Relaxed structures from a DFT study of Ti(OMe)4 adsorbed on β-Si3N4(0001) with 6.0 NH2 and 6.0 NH per nm²

They can include metastable forms and reference structures, such as a clean host or a free molecule. Learned potentials proposed many of the starting structures, and made any amorphous part.

A slab (C4H57N69O4Si45Ti), relaxed in r2SCAN+rVV10 with the first 60 atoms held:
180
Lattice="13.1581 0 0 -6.5791 11.3953 0 0 0 33" pbc="T T F"
H 10.907 0.976 5
H 6.859 1.361 5
H 1.971 1.461 5
H 4.328 4.775 5
H 0.28 5.159 5
H 8.55 5.26 5
H -2.251 8.573 5
H 6.859 8.957 5
H 1.971 9.058 5
H 4.546 1.866 5.36
H -0.657 2.727 5.36
H 9.268 3.005 5.359
H -2.033 5.664 5.36
H 5.922 6.525 5.36
H 2.689 6.803 5.359
H 4.546 9.463 5.36
H -0.657 10.323 5.36
H -3.89 10.602 5.359
N 8.772 0 6.197
Si 10.487 0.212 6.197
Si 7.731 1.379 6.197
Si 1.52 2.207 6.197
N -0.203 2.392 6.197
N 4.609 2.426 6.197
N 8.752 2.779 6.197
N 2.193 3.798 6.197
Si 3.908 4.011 6.197
Si 1.152 5.177 6.197
Si 8.099 6.006 6.197
N -1.97 6.225 6.197
N 6.376 6.191 6.197
N 2.173 6.577 6.197
N -4.386 7.597 6.197
Si -2.672 7.809 6.197
Si 7.731 8.975 6.197
Si 1.52 9.804 6.197
N -0.203 9.989 6.197
N 4.609 10.023 6.197
N -4.406 10.375 6.197
N 4.386 0 7.649
N 10.985 1.02 7.649
N 1.97 1.372 7.649
N 6.782 1.406 7.649
Si 5.059 1.591 7.649
Si -1.152 2.42 7.649
Si 9.251 3.586 7.649
N -2.193 3.799 7.649
N 4.406 4.818 7.649
N 0.203 5.205 7.649
N 8.549 5.171 7.649
Si -1.52 5.389 7.649
Si 5.427 6.218 7.649
Si 2.672 7.384 7.649
N 4.386 7.597 7.649
N -2.173 8.617 7.649
N 1.97 8.969 7.649
N 6.782 9.003 7.649
Si 5.059 9.188 7.649
Si -1.152 10.017 7.649
Si -3.908 11.183 7.649
N 8.773 0 9.127
Si 10.492 0.201 9.102
Si 7.739 1.389 9.102
Si 1.505 2.205 9.107
N -0.22 2.39 9.092
N 4.62 2.415 9.098
N 8.757 2.792 9.094
N 2.193 3.796 9.125
Si 3.91 3.998 9.096
Si 1.157 5.184 9.102
Si 8.087 6.008 9.101
N -1.961 6.212 9.095
N 6.36 6.192 9.092
N 2.181 6.589 9.101
N -4.386 7.598 9.131
Si -2.664 7.797 9.102
Si 7.74 8.99 9.102
Si 1.507 9.806 9.102
N -0.218 9.988 9.095
N 4.617 10.01 9.095
N -4.397 10.392 9.097
N 4.402 4.81 10.548
Si 5.415 6.212 10.549
N 10.986 1.004 10.554
N 1.951 1.382 10.562
N 6.8 1.411 10.558
Si 5.081 1.585 10.556
Si -1.165 2.41 10.553
Si 9.245 3.601 10.555
N 10.96 3.799 10.645
N 0.216 5.201 10.553
N 8.53 5.175 10.554
Si -1.502 5.382 10.555
Si 2.664 7.402 10.561
N -2.167 8.599 10.557
N 1.961 8.981 10.558
N 6.796 9.017 10.556
Si 5.076 9.188 10.556
Si -1.164 10.005 10.556
Si -3.914 11.208 10.561
N 4.388 0.002 10.655
N 4.385 7.6 10.658
N -0.163 2.416 11.926
N 4.595 2.471 11.935
N 8.746 2.73 11.94
N -2.014 6.249 11.937
N 6.429 6.235 11.927
N 2.143 6.525 11.932
N -0.158 10.01 11.939
N 4.566 10.054 11.939
N -4.397 10.317 11.938
Si 10.482 0.234 12.023
Si 7.722 1.366 12.027
Si 1.523 2.2 12.048
Si 3.882 4.01 11.993
Si 1.129 5.149 12.03
Si 8.124 6.008 12.016
Si -2.677 7.822 12.02
Si 7.729 8.96 12.015
Si 1.537 9.813 12.017
N 8.777 0.003 12.184
N 2.196 3.797 12.175
N -4.382 7.596 12.184
H 9.501 2.694 12.625
H -0.517 3.047 12.644
H -2.417 5.616 12.626
H 6.116 6.938 12.598
H 4.182 9.418 12.634
H -3.638 10.264 12.616
H -0.498 10.688 12.621
H 4.348 1.874 12.716
H 2.61 6.791 12.789
N 10.923 1.129 13.431
N 6.739 1.278 13.443
N 4.508 4.809 13.448
H 5.525 4.823 13.358
N 0.14 5.07 13.435
N 8.665 5.176 13.429
N -2.24 8.725 13.431
N 6.725 8.889 13.428
N 2.067 8.982 13.449
N 1.904 1.41 13.508
H 4.238 5.79 13.462
H 1.799 0.409 13.564
H 11.901 1.317 13.598
H 8.361 4.223 13.571
H -0.529 5.812 13.578
H -1.26 8.929 13.565
H 6.087 9.663 13.559
H 6.095 2.015 13.695
H 1.566 8.147 13.72
H 2.666 1.766 14.074
H 2.155 9.595 14.249
H 7.225 0.939 14.262
H 10.447 0.856 14.28
H 0.689 4.893 14.267
H 8.608 5.713 14.282
H -2.668 8.395 14.284
H 7.253 8.72 14.275
O 4.216 2.55 14.948
O 2.745 5.725 15.118
H 4.59 0.552 15.232
H 6.215 6.644 15.27
Ti 3.942 4.327 15.564
H 1.007 6.671 15.698
C 4.449 1.467 15.821
C 2.043 6.525 16.035
H 1.528 2.547 16.141
H 2.511 7.514 16.11
C 6.246 6.151 16.25
O 5.463 4.991 16.261
H 5.351 1.626 16.425
H 3.609 1.317 16.51
H 7.286 5.894 16.479
H 0.897 3.999 16.941
C 1.668 3.22 16.997
O 2.951 3.793 17.005
H 2.02 6.083 17.038
H 5.894 6.861 17.005
H 1.511 2.652 17.919

A slab (C4H57N69O4Si45Ti), relaxed in r2SCAN+rVV10 with the first 60 atoms held:
180
Lattice="13.1581 0 0 -6.5791 11.3953 0 0 0 33" pbc="T T F"
H 10.907 0.976 5
H 6.859 1.361 5
H 1.971 1.461 5
H 4.328 4.775 5
H 0.28 5.159 5
H 8.55 5.26 5
H -2.251 8.573 5
H 6.859 8.957 5
H 1.971 9.058 5
H 4.546 1.866 5.36
H -0.657 2.727 5.36
H 9.268 3.005 5.359
H -2.033 5.664 5.36
H 5.922 6.525 5.36
H 2.689 6.803 5.359
H 4.546 9.463 5.36
H -0.657 10.323 5.36
H -3.89 10.602 5.359
N 8.772 0 6.197
Si 10.487 0.212 6.197
Si 7.731 1.379 6.197
Si 1.52 2.207 6.197
N -0.203 2.392 6.197
N 4.609 2.426 6.197
N 8.752 2.779 6.197
N 2.193 3.798 6.197
Si 3.908 4.011 6.197
Si 1.152 5.177 6.197
Si 8.099 6.006 6.197
N -1.97 6.225 6.197
N 6.376 6.191 6.197
N 2.173 6.577 6.197
N -4.386 7.597 6.197
Si -2.672 7.809 6.197
Si 7.731 8.975 6.197
Si 1.52 9.804 6.197
N -0.203 9.989 6.197
N 4.609 10.023 6.197
N -4.406 10.375 6.197
N 4.386 0 7.649
N 10.985 1.02 7.649
N 1.97 1.372 7.649
N 6.782 1.406 7.649
Si 5.059 1.591 7.649
Si -1.152 2.42 7.649
Si 9.251 3.586 7.649
N -2.193 3.799 7.649
N 4.406 4.818 7.649
N 0.203 5.205 7.649
N 8.549 5.171 7.649
Si -1.52 5.389 7.649
Si 5.427 6.218 7.649
Si 2.672 7.384 7.649
N 4.386 7.597 7.649
N -2.173 8.617 7.649
N 1.97 8.969 7.649
N 6.782 9.003 7.649
Si 5.059 9.188 7.649
Si -1.152 10.017 7.649
Si -3.908 11.183 7.649
N 8.773 0 9.127
Si 10.492 0.2 9.102
Si 7.74 1.388 9.101
Si 1.507 2.211 9.095
N -0.22 2.388 9.099
N 4.615 2.414 9.1
N 8.759 2.792 9.096
N 2.191 3.799 9.122
Si 3.91 4.004 9.104
Si 1.158 5.191 9.106
Si 8.084 6.005 9.103
N -1.961 6.208 9.098
N 6.359 6.188 9.097
N 2.181 6.592 9.093
N -4.386 7.595 9.13
Si -2.664 7.793 9.101
Si 7.738 8.985 9.101
Si 1.508 9.804 9.101
N -0.218 9.988 9.095
N 4.619 10.012 9.095
N -4.398 10.387 9.092
N 1.963 1.379 10.546
Si -3.907 11.196 10.548
N 10.981 1.003 10.559
N 6.799 1.405 10.558
Si 5.079 1.585 10.554
Si -1.166 2.404 10.559
Si 9.248 3.604 10.556
N 4.395 4.81 10.556
N 0.222 5.217 10.561
N 8.53 5.175 10.558
Si -1.494 5.384 10.562
Si 5.412 6.205 10.559
Si 2.67 7.4 10.554
N 4.389 7.6 10.646
N -2.168 8.596 10.555
N 1.956 8.976 10.554
N 6.795 9.017 10.555
Si 5.076 9.185 10.556
Si -1.161 9.999 10.554
N -2.191 3.797 10.657
N -2.189 11.392 10.651
N -0.157 2.383 11.941
N 4.584 2.473 11.927
N 8.749 2.729 11.939
N -2.018 6.249 11.941
N 6.418 6.212 11.942
N 2.172 6.532 11.929
N -0.155 10.008 11.936
N 4.569 10.052 11.94
N -4.391 10.308 11.928
Si 10.48 0.226 12.027
Si 7.733 1.359 12.014
Si 1.536 2.231 11.993
Si 3.898 4.038 12.032
Si 1.146 5.174 12.043
Si 8.113 6.006 12.021
Si -2.683 7.82 12.018
Si 7.721 8.954 12.018
Si 1.541 9.796 12.023
N 2.194 3.798 12.158
N 8.771 7.595 12.182
N 2.192 11.389 12.185
H 9.507 2.681 12.619
H -2.443 5.619 12.62
H 2.894 6.524 12.648
H 6.071 6.874 12.636
H 4.169 9.416 12.629
H -3.627 10.231 12.6
H -0.535 10.625 12.647
H -0.54 2.94 12.698
H 4.713 1.951 12.782
H 1.56 0.361 13.309
N 10.892 1.122 13.445
N 1.934 1.304 13.441
N 8.682 5.178 13.431
N -2.246 8.73 13.425
N 6.732 8.908 13.435
N 2.09 8.97 13.433
H 2.94 1.165 13.491
N 6.751 1.347 13.457
N 4.321 4.897 13.458
N 0.262 5.203 13.496
H 8.376 4.225 13.565
H 5.29 5.123 13.622
H -0.556 5.779 13.596
H 1.764 8.028 13.603
H -1.26 8.862 13.597
H 6.077 9.67 13.552
H 11.854 1.316 13.684
H 6.39 2.245 13.755
H 0.288 4.406 14.117
H 7.227 0.913 14.238
H 10.373 0.844 14.267
H 3.857 4.532 14.283
H 8.607 5.715 14.284
H -2.721 8.434 14.267
H 7.267 8.777 14.284
H 2.101 9.518 14.281
O 0.022 2.667 15.082
H 11.208 3.202 15.26
O 3.209 2.7 15.473
Ti 1.585 1.804 15.629
H 4.875 1.514 15.809
O -5.032 11.384 15.841
C -1.035 3.176 15.862
H 5.103 3.26 16.031
C 4.396 2.433 16.172
H -0.815 4.199 16.194
H -1.212 2.561 16.751
H 6.932 9.994 16.775
C -5.274 10.519 16.914
H -4.475 9.771 16.979
H 4.215 2.318 17.249
O 1.404 2.167 17.415
H 2.361 3.964 17.765
H -5.314 11.071 17.86
C 1.658 3.268 18.239
H 0.731 3.812 18.452
H 2.082 2.937 19.194

A slab (C4H57N69O4Si45Ti), relaxed in r2SCAN+rVV10 with the first 60 atoms held:
180
Lattice="13.1581 0 0 -6.5791 11.3953 0 0 0 33" pbc="T T F"
H 10.907 0.976 5
H 6.859 1.361 5
H 1.971 1.461 5
H 4.328 4.775 5
H 0.28 5.159 5
H 8.55 5.26 5
H -2.251 8.573 5
H 6.859 8.957 5
H 1.971 9.058 5
H 4.546 1.866 5.36
H -0.657 2.727 5.36
H 9.268 3.005 5.359
H -2.033 5.664 5.36
H 5.922 6.525 5.36
H 2.689 6.803 5.359
H 4.546 9.463 5.36
H -0.657 10.323 5.36
H -3.89 10.602 5.359
N 8.772 0 6.197
Si 10.487 0.212 6.197
Si 7.731 1.379 6.197
Si 1.52 2.207 6.197
N -0.203 2.392 6.197
N 4.609 2.426 6.197
N 8.752 2.779 6.197
N 2.193 3.798 6.197
Si 3.908 4.011 6.197
Si 1.152 5.177 6.197
Si 8.099 6.006 6.197
N -1.97 6.225 6.197
N 6.376 6.191 6.197
N 2.173 6.577 6.197
N -4.386 7.597 6.197
Si -2.672 7.809 6.197
Si 7.731 8.975 6.197
Si 1.52 9.804 6.197
N -0.203 9.989 6.197
N 4.609 10.023 6.197
N -4.406 10.375 6.197
N 4.386 0 7.649
N 10.985 1.02 7.649
N 1.97 1.372 7.649
N 6.782 1.406 7.649
Si 5.059 1.591 7.649
Si -1.152 2.42 7.649
Si 9.251 3.586 7.649
N -2.193 3.799 7.649
N 4.406 4.818 7.649
N 0.203 5.205 7.649
N 8.549 5.171 7.649
Si -1.52 5.389 7.649
Si 5.427 6.218 7.649
Si 2.672 7.384 7.649
N 4.386 7.597 7.649
N -2.173 8.617 7.649
N 1.97 8.969 7.649
N 6.782 9.003 7.649
Si 5.059 9.188 7.649
Si -1.152 10.017 7.649
Si -3.908 11.183 7.649
N 8.773 0 9.127
Si 10.492 0.2 9.102
Si 7.74 1.388 9.101
Si 1.507 2.211 9.095
N -0.22 2.388 9.099
N 4.615 2.414 9.1
N 8.759 2.792 9.096
N 2.191 3.799 9.122
Si 3.91 4.004 9.103
Si 1.157 5.191 9.106
Si 8.083 6.006 9.103
N -1.961 6.208 9.098
N 6.359 6.188 9.097
N 2.18 6.592 9.093
N -4.386 7.596 9.13
Si -2.664 7.793 9.101
Si 7.738 8.985 9.101
Si 1.508 9.804 9.101
N -0.218 9.988 9.095
N 4.619 10.012 9.095
N -4.398 10.387 9.092
N 1.963 1.379 10.546
Si -3.908 11.197 10.548
N 10.98 1.003 10.559
N 6.799 1.405 10.558
Si 5.079 1.585 10.554
Si -1.166 2.404 10.559
Si 9.248 3.604 10.556
N 4.395 4.81 10.555
N 0.221 5.218 10.561
N 8.53 5.175 10.558
Si -1.494 5.384 10.562
Si 5.412 6.205 10.559
Si 2.67 7.4 10.554
N 4.388 7.6 10.646
N -2.169 8.597 10.555
N 1.956 8.976 10.554
N 6.795 9.017 10.555
Si 5.075 9.185 10.555
Si -1.162 9.999 10.554
N -2.191 3.797 10.657
N -2.189 11.392 10.651
N -0.157 2.382 11.94
N 4.584 2.474 11.927
N 8.748 2.729 11.939
N -2.019 6.25 11.941
N 6.417 6.212 11.943
N 2.172 6.532 11.929
N -0.155 10.008 11.936
N 4.568 10.052 11.939
N -4.391 10.309 11.928
Si 10.479 0.226 12.026
Si 7.732 1.359 12.014
Si 1.536 2.232 11.994
Si 3.898 4.038 12.032
Si 1.146 5.174 12.043
Si 8.112 6.006 12.021
Si -2.683 7.82 12.017
Si 7.72 8.955 12.018
Si 1.54 9.796 12.023
N 2.194 3.799 12.158
N 8.77 7.595 12.182
N 2.191 11.389 12.185
H 9.507 2.68 12.619
H -2.444 5.619 12.62
H 2.893 6.524 12.647
H 6.07 6.873 12.636
H 4.169 9.416 12.629
H -3.627 10.232 12.6
H -0.536 10.625 12.647
H -0.542 2.933 12.701
H 4.712 1.95 12.782
H 1.563 0.362 13.311
N 10.889 1.121 13.444
N 1.932 1.307 13.444
N 8.682 5.178 13.431
N -2.247 8.73 13.425
N 6.731 8.908 13.434
N 2.09 8.97 13.433
H 2.939 1.172 13.5
N 6.75 1.347 13.458
N 4.319 4.898 13.458
N 0.263 5.207 13.498
H 8.375 4.226 13.565
H 5.287 5.122 13.625
H -0.556 5.783 13.593
H 1.764 8.029 13.604
H -1.26 8.862 13.597
H 6.077 9.67 13.552
H 11.852 1.315 13.687
H 6.39 2.245 13.756
H 0.28 4.405 14.113
H 7.226 0.913 14.239
H 10.367 0.847 14.265
H 3.85 4.535 14.281
H 8.606 5.715 14.284
H -2.722 8.433 14.267
H 7.265 8.776 14.284
H 2.101 9.518 14.281
O -0.001 2.656 15.062
H 11.195 3.233 15.211
O 3.181 2.723 15.484
Ti 1.566 1.81 15.628
C -1.065 3.164 15.834
O -5.029 11.391 15.848
H 4.871 1.594 15.887
H 5.039 3.349 16.091
C 4.354 2.503 16.223
H -0.83 4.169 16.208
H -1.279 2.522 16.695
H 7.019 9.941 16.793
C -5.223 10.527 16.933
H -4.379 9.833 17.015
H 4.144 2.396 17.295
O 1.36 2.179 17.41
H 2.237 4.017 17.761
H -5.308 11.09 17.87
C 1.57 3.287 18.236
H 0.62 3.786 18.458
H 2.016 2.972 19.186

A slab (C4H57N69O4Si45Ti), relaxed in r2SCAN+rVV10 with the first 60 atoms held:
180
Lattice="13.1581 0 0 -6.5791 11.3953 0 0 0 33" pbc="T T F"
H 10.907 0.976 5
H 6.859 1.361 5
H 1.971 1.461 5
H 4.328 4.775 5
H 0.28 5.159 5
H 8.55 5.26 5
H -2.251 8.573 5
H 6.859 8.957 5
H 1.971 9.058 5
H 4.546 1.866 5.36
H -0.657 2.727 5.36
H 9.268 3.005 5.359
H -2.033 5.664 5.36
H 5.922 6.525 5.36
H 2.689 6.803 5.359
H 4.546 9.463 5.36
H -0.657 10.323 5.36
H -3.89 10.602 5.359
N 8.772 0 6.197
Si 10.487 0.212 6.197
Si 7.731 1.379 6.197
Si 1.52 2.207 6.197
N -0.203 2.392 6.197
N 4.609 2.426 6.197
N 8.752 2.779 6.197
N 2.193 3.798 6.197
Si 3.908 4.011 6.197
Si 1.152 5.177 6.197
Si 8.099 6.006 6.197
N -1.97 6.225 6.197
N 6.376 6.191 6.197
N 2.173 6.577 6.197
N -4.386 7.597 6.197
Si -2.672 7.809 6.197
Si 7.731 8.975 6.197
Si 1.52 9.804 6.197
N -0.203 9.989 6.197
N 4.609 10.023 6.197
N -4.406 10.375 6.197
N 4.386 0 7.649
N 10.985 1.02 7.649
N 1.97 1.372 7.649
N 6.782 1.406 7.649
Si 5.059 1.591 7.649
Si -1.152 2.42 7.649
Si 9.251 3.586 7.649
N -2.193 3.799 7.649
N 4.406 4.818 7.649
N 0.203 5.205 7.649
N 8.549 5.171 7.649
Si -1.52 5.389 7.649
Si 5.427 6.218 7.649
Si 2.672 7.384 7.649
N 4.386 7.597 7.649
N -2.173 8.617 7.649
N 1.97 8.969 7.649
N 6.782 9.003 7.649
Si 5.059 9.188 7.649
Si -1.152 10.017 7.649
Si -3.908 11.183 7.649
N 8.771 0 9.126
Si 10.49 0.2 9.101
Si 7.737 1.389 9.101
Si 1.512 2.21 9.102
N -0.217 2.393 9.1
N 4.618 2.413 9.092
N 8.759 2.792 9.094
N 2.194 3.801 9.122
Si 3.916 3.999 9.106
Si 1.16 5.187 9.098
Si 8.081 6.008 9.101
N -1.963 6.21 9.094
N 6.357 6.192 9.097
N 2.177 6.593 9.099
N -4.387 7.597 9.131
Si -2.666 7.797 9.102
Si 7.738 8.989 9.103
Si 1.506 9.806 9.102
N -0.218 9.986 9.095
N 4.618 10.011 9.095
N -4.399 10.39 9.096
N 10.976 1.007 10.557
N 1.969 1.386 10.552
N 6.796 1.415 10.554
Si 5.074 1.583 10.552
Si -1.165 2.405 10.554
Si 9.242 3.602 10.554
N 4.408 4.797 10.56
N 0.214 5.208 10.552
N 8.53 5.177 10.555
Si -1.506 5.383 10.551
Si 5.408 6.201 10.56
Si 2.664 7.407 10.559
N -2.167 8.597 10.556
N 1.959 8.983 10.558
N 6.795 9.018 10.558
Si 5.076 9.183 10.556
Si -1.162 10.003 10.556
Si -3.911 11.203 10.557
N -2.191 11.39 10.646
N 10.962 3.796 10.653
N 4.383 7.598 10.655
N -0.147 2.386 11.927
N 4.571 2.449 11.925
N 8.746 2.728 11.937
N -2.035 6.245 11.934
N 6.419 6.228 11.937
N 2.141 6.545 11.94
N -0.157 10.008 11.939
N 4.57 10.053 11.94
N -4.411 10.331 11.942
Si 10.47 0.223 12.015
Si 7.713 1.365 12.022
Si 1.552 2.204 12.027
Si 3.911 4.017 12.044
Si 1.166 5.154 12.002
Si 8.11 6.014 12.013
Si -2.685 7.83 12.02
Si 7.723 8.966 12.021
Si 1.536 9.806 12.027
N 8.768 0.007 12.183
N 2.195 3.8 12.16
N -4.388 7.601 12.184
H 4.207 1.829 12.646
H 9.481 2.731 12.639
H -2.496 5.618 12.595
H 6.085 6.91 12.616
H 4.145 9.421 12.619
H -3.664 10.304 12.635
H -0.511 10.665 12.633
H 2.796 6.62 12.712
H -0.656 2.573 12.779
H -0.473 6.039 13.322
N 6.723 1.304 13.432
N 2.096 1.41 13.45
N 8.663 5.175 13.428
N -2.235 8.716 13.431
N 6.722 8.886 13.432
N 2.111 9.006 13.443
N 10.941 1.087 13.456
N 4.394 4.754 13.498
N 0.186 5.272 13.467
H 1.787 0.469 13.637
H 6.072 2.057 13.604
H 8.297 4.24 13.554
H -0.396 4.444 13.565
H 5.309 5.163 13.582
H -1.251 8.891 13.58
H 6.05 9.629 13.564
H 1.798 8.079 13.698
H 11.903 0.983 13.753
H 3.704 5.164 14.113
H 10.332 0.889 14.239
H 7.19 1.016 14.28
H 2.042 2.008 14.265
H 8.535 5.718 14.273
H -2.666 8.374 14.28
H 7.227 8.691 14.286
H 2.153 9.601 14.259
O 2.365 6.312 15.024
H -2.404 5.802 15.125
H 4.109 7.388 15.114
O 0.673 3.541 15.511
Ti 0.877 5.38 15.666
C 3.321 7.02 15.781
O -0.6 6.427 15.916
C -1.965 6.157 16.067
H 1.104 1.653 16.212
H 2.869 7.885 16.282
H -2.491 7.069 16.372
C 0.575 2.563 16.517
H 3.771 6.378 16.546
H -0.475 2.298 16.689
H -2.145 5.394 16.835
O 1.38 5.353 17.421
H 1.005 2.919 17.459
H 0.221 6.73 18.419
C 1.082 6.07 18.58
H 1.939 6.684 18.882
H 0.852 5.384 19.404

A slab (C4H57N69O4Si45Ti), relaxed in r2SCAN+rVV10 with the first 60 atoms held:
180
Lattice="13.1581 0 0 -6.5791 11.3953 0 0 0 33" pbc="T T F"
H 10.907 0.976 5
H 6.859 1.361 5
H 1.971 1.461 5
H 4.328 4.775 5
H 0.28 5.159 5
H 8.55 5.26 5
H -2.251 8.573 5
H 6.859 8.957 5
H 1.971 9.058 5
H 4.546 1.866 5.36
H -0.657 2.727 5.36
H 9.268 3.005 5.359
H -2.033 5.664 5.36
H 5.922 6.525 5.36
H 2.689 6.803 5.359
H 4.546 9.463 5.36
H -0.657 10.323 5.36
H -3.89 10.602 5.359
N 8.772 0 6.197
Si 10.487 0.212 6.197
Si 7.731 1.379 6.197
Si 1.52 2.207 6.197
N -0.203 2.392 6.197
N 4.609 2.426 6.197
N 8.752 2.779 6.197
N 2.193 3.798 6.197
Si 3.908 4.011 6.197
Si 1.152 5.177 6.197
Si 8.099 6.006 6.197
N -1.97 6.225 6.197
N 6.376 6.191 6.197
N 2.173 6.577 6.197
N -4.386 7.597 6.197
Si -2.672 7.809 6.197
Si 7.731 8.975 6.197
Si 1.52 9.804 6.197
N -0.203 9.989 6.197
N 4.609 10.023 6.197
N -4.406 10.375 6.197
N 4.386 0 7.649
N 10.985 1.02 7.649
N 1.97 1.372 7.649
N 6.782 1.406 7.649
Si 5.059 1.591 7.649
Si -1.152 2.42 7.649
Si 9.251 3.586 7.649
N -2.193 3.799 7.649
N 4.406 4.818 7.649
N 0.203 5.205 7.649
N 8.549 5.171 7.649
Si -1.52 5.389 7.649
Si 5.427 6.218 7.649
Si 2.672 7.384 7.649
N 4.386 7.597 7.649
N -2.173 8.617 7.649
N 1.97 8.969 7.649
N 6.782 9.003 7.649
Si 5.059 9.188 7.649
Si -1.152 10.017 7.649
Si -3.908 11.183 7.649
N 8.772 0 9.132
Si 10.493 0.2 9.102
Si 7.738 1.391 9.102
Si 1.506 2.208 9.101
N -0.219 2.393 9.095
N 4.617 2.412 9.095
N 8.759 2.792 9.095
N 2.193 3.799 9.132
Si 3.914 3.998 9.101
Si 1.159 5.189 9.101
Si 8.086 6.006 9.103
N -1.963 6.211 9.095
N 6.36 6.19 9.094
N 2.181 6.591 9.095
N -4.386 7.597 9.13
Si -2.665 7.797 9.103
Si 7.738 8.987 9.103
Si 1.506 9.805 9.102
N -0.219 9.988 9.095
N 4.618 10.011 9.095
N -4.398 10.389 9.095
N 10.989 1.004 10.556
N 1.952 1.376 10.556
N 6.794 1.42 10.557
Si 5.074 1.584 10.556
Si -1.165 2.41 10.556
Si 9.245 3.602 10.557
N -2.194 3.799 10.649
N 4.412 4.801 10.555
N 0.215 5.22 10.556
N 8.529 5.174 10.559
Si -1.507 5.387 10.557
Si 5.417 6.208 10.555
Si 2.67 7.402 10.555
N 4.388 7.599 10.648
N -2.168 8.596 10.558
N 1.954 8.974 10.556
N 6.797 9.019 10.557
Si 5.078 9.186 10.557
Si -1.164 10.001 10.557
Si -3.913 11.196 10.557
N -2.194 11.393 10.65
N -0.158 2.424 11.938
N 4.559 2.449 11.938
N 8.754 2.724 11.939
N -2.022 6.249 11.941
N 6.418 6.222 11.94
N 2.179 6.523 11.937
N -0.152 10.019 11.935
N 4.563 10.053 11.937
N -4.409 10.324 11.942
Si 10.477 0.229 12.019
Si 7.723 1.362 12.02
Si 1.536 2.211 12.015
Si 3.897 4.023 12.014
Si 1.148 5.162 12.013
Si 8.114 6.008 12.023
Si -2.685 7.825 12.026
Si 7.719 8.96 12.027
Si 1.541 9.807 12.018
N 8.773 0.002 12.187
N 2.193 3.798 12.181
N 8.769 7.598 12.181
H 4.14 1.818 12.619
H 9.512 2.678 12.62
H -0.497 3.102 12.62
H -2.448 5.619 12.62
H 2.936 6.477 12.618
H 6.086 6.92 12.606
H 4.159 9.421 12.625
H -3.643 10.267 12.614
H -0.496 10.69 12.621
N 10.919 1.132 13.428
N 6.72 1.296 13.429
N 2.092 1.374 13.425
N 4.344 4.924 13.422
N 0.144 5.103 13.421
N 8.657 5.176 13.44
N -2.234 8.729 13.419
N 6.723 8.884 13.427
N 2.099 8.972 13.428
H 1.778 0.418 13.526
H 8.35 4.218 13.536
H 5.327 5.133 13.523
H -0.525 5.855 13.514
H 11.9 1.333 13.559
H 6.055 2.045 13.554
H 1.78 8.021 13.554
H -1.257 8.938 13.56
H 6.06 9.621 13.607
H 10.49 0.804 14.282
H 7.223 1.101 14.284
H 1.976 1.894 14.284
H 3.95 4.567 14.282
H 0.651 4.95 14.282
H 8.478 5.702 14.289
H -2.713 8.521 14.285
H 7.14 8.504 14.267
H 2.014 9.505 14.283
H -2.297 5.123 15.035
H 5.451 6.948 15.2
H -3.131 10.75 15.19
H -1.345 6.542 15.537
H -4.868 10.544 15.491
H 6.165 5.433 15.791
C -1.961 5.709 15.894
O 7.38 7.091 15.872
C -3.869 10.401 15.917
C 6.103 6.513 15.962
O -3.648 9.043 16.198
H -1.353 5.073 16.545
O -3.067 6.191 16.613
Ti -4.288 7.482 16.831
H -3.783 10.996 16.832
H 5.665 6.688 16.951
O 8.426 7.576 18.573
H 9.429 6.176 19.715
C 8.748 7.026 19.822
H 7.837 6.685 20.322
H -3.932 7.783 20.451

The free adsorbate (C4H12O4Ti), relaxed in r2SCAN+rVV10:
21
C4H12O4Ti
Ti 0.01 0.218 -0.308
C 0.027 1.286 2.556
O -0.365 0.576 1.415
H -0.696 2.078 2.773
H 0.071 0.613 3.417
H 1.013 1.742 2.418
C 2.93 0.438 -1.098
O 1.638 0.851 -0.746
H 3.225 0.907 -2.041
H 2.98 -0.649 -1.219
H 3.644 0.737 -0.325
C -0.33 -2.769 0.169
O -0.045 -1.571 -0.498
H -1.154 -3.289 -0.329
H -0.611 -2.582 1.211
H 0.548 -3.422 0.155
C -2.626 0.962 -1.512
O -1.234 1.007 -1.367
H -2.946 0.006 -1.941
H -2.948 1.764 -2.183
H -3.131 1.098 -0.549
